Relaxed structures: P21/c Pb2O3(100) on F-43m GaAs(110)

1 cell of Pb2O3(100) on 2 of GaAs(110), with [010] along [001]; the film is strained by +2.1% and −0.2% in the plane and −0.7% along its normal. The learned potential PET-MAD placed the film on the substrate, for up to three pairs of terminations. DFT then relaxed up to 6 Å on each side of the interface, with the rest of the substrate held and the rest of the film rigid, and the same atoms of each slab alone.

The strained slab of P21/c Pb2O3(100) alone (48 O and 32 Pb atoms), relaxed in r2SCAN+rVV10:
80
Lattice="0 5.6497 0 -7.9899 0 0 0 0 40.32" pbc="T T F"
O -4.58 0.199 7.342
Pb -7.7 2.067 7.263
Pb -3.706 2.19 7.264
O -0.581 4.059 7.355
O -1.803 1.287 8.42
O -5.798 2.976 8.418
Pb -1.052 4.934 9.121
Pb -5.049 4.978 9.113
O -7.053 0.452 9.25
O -3.057 3.82 9.258
O -4.337 1.122 10.298
O -0.343 3.142 10.32
Pb -2.312 2.093 10.414
Pb -6.305 2.17 10.414
O -5.56 4.126 11.046
O -1.549 0.143 11.053
O -6.662 1.444 12.356
O -2.705 2.806 12.353
Pb -7.309 4.905 12.507
Pb -3.32 5.005 12.498
Pb -5.035 2.068 14.008
Pb -1.044 2.172 13.997
O -5.648 4.272 14.149
O -1.689 5.631 14.147
O -6.848 1.201 15.365
O -2.806 3.048 15.37
Pb -1.983 4.929 16.119
Pb -5.982 4.974 16.116
O -3.982 0.323 16.255
O -7.977 3.934 16.265
O -5.343 3.14 17.149
O -1.35 1.105 17.156
Pb -7.338 2.099 17.297
Pb -3.346 2.147 17.293
O -6.473 0.222 18.05
O -2.523 4.029 18.044
O -3.639 1.444 19.264
O -7.672 2.806 19.261
Pb -4.287 4.905 19.416
Pb -0.298 5.005 19.407
Pb -2.013 2.068 20.916
Pb -6.012 2.172 20.906
O -2.625 4.272 21.058
O -6.657 5.631 21.056
O -3.825 1.201 22.273
O -7.773 3.048 22.278
Pb -6.951 4.929 23.027
Pb -2.96 4.974 23.024
O -0.959 0.323 23.163
O -4.955 3.934 23.173
O -6.318 1.105 24.065
O -2.32 3.14 24.057
Pb -4.316 2.099 24.206
Pb -0.324 2.147 24.201
O -3.451 0.222 24.958
O -7.49 4.029 24.953
O -0.617 1.444 26.173
O -4.65 2.806 26.169
Pb -1.264 4.905 26.324
Pb -5.265 5.005 26.315
Pb -6.98 2.068 27.825
Pb -2.989 2.172 27.814
O -7.593 4.272 27.966
O -3.634 5.631 27.964
O -0.768 1.263 29.274
O -4.743 2.968 29.278
Pb -3.987 4.916 29.914
Pb -7.981 4.973 29.915
O -5.963 0.32 30.021
O -1.966 3.92 29.993
O -3.244 0.984 31.069
O -7.242 3.247 31.059
Pb -5.248 2.105 31.213
Pb -1.257 2.137 31.205
O -0.512 0.136 31.915
O -4.503 4.105 31.915
O -5.713 1.254 33.002
O -1.713 2.999 32.987
Pb -6.599 4.922 33.094
Pb -2.602 4.982 33.095
